Relaxed crystal structures

Mn2F3 (P-31m), relaxed in r2SCAN+U:
{"group": "P-31m", "cell": {"a": 5.399, "c": 7.306}, "sites": [["Mn", "2e", 0, 0, 0.1856], ["Mn", "2d", "1/3", "2/3", 0.5], ["F", "6k", 0.331, 0, 0.3479]]}

Mn5F6 (P-31m), relaxed in r2SCAN+U:
{"group": "P-31m", "cell": {"a": 5.404, "c": 10.153}, "sites": [["Mn", "1a", 0, 0, 0], ["Mn", "2e", 0, 0, 0.2751], ["Mn", "2d", "1/3", "2/3", 0.5], ["F", "6k", 0.3324, 0, 0.3901]]}

Mn5F6 (R-3m), relaxed in r2SCAN+U:
{"group": "R-3m", "cell": {"a": 5.642, "c": 24.919}, "sites": [["Mn", "3a", 0, 0, 0], ["Mn", "6c", 0, 0, 0.1223], ["Mn", "6c", 0, 0, 0.23], ["F", "18h", 0.8447, 0.1553, 0.0596]]}

Mn3ZrF6 (R-3m), relaxed in r2SCAN+U:
{"group": "R-3m", "cell": {"a": 5.756, "c": 31.408}, "sites": [["Zr", "3a", 0, 0, 0], ["Mn", "3b", 0, 0, 0.5], ["Mn", "6c", 0, 0, 0.4111], ["F", "18h", 0.1646, 0.8354, 0.0372]]}
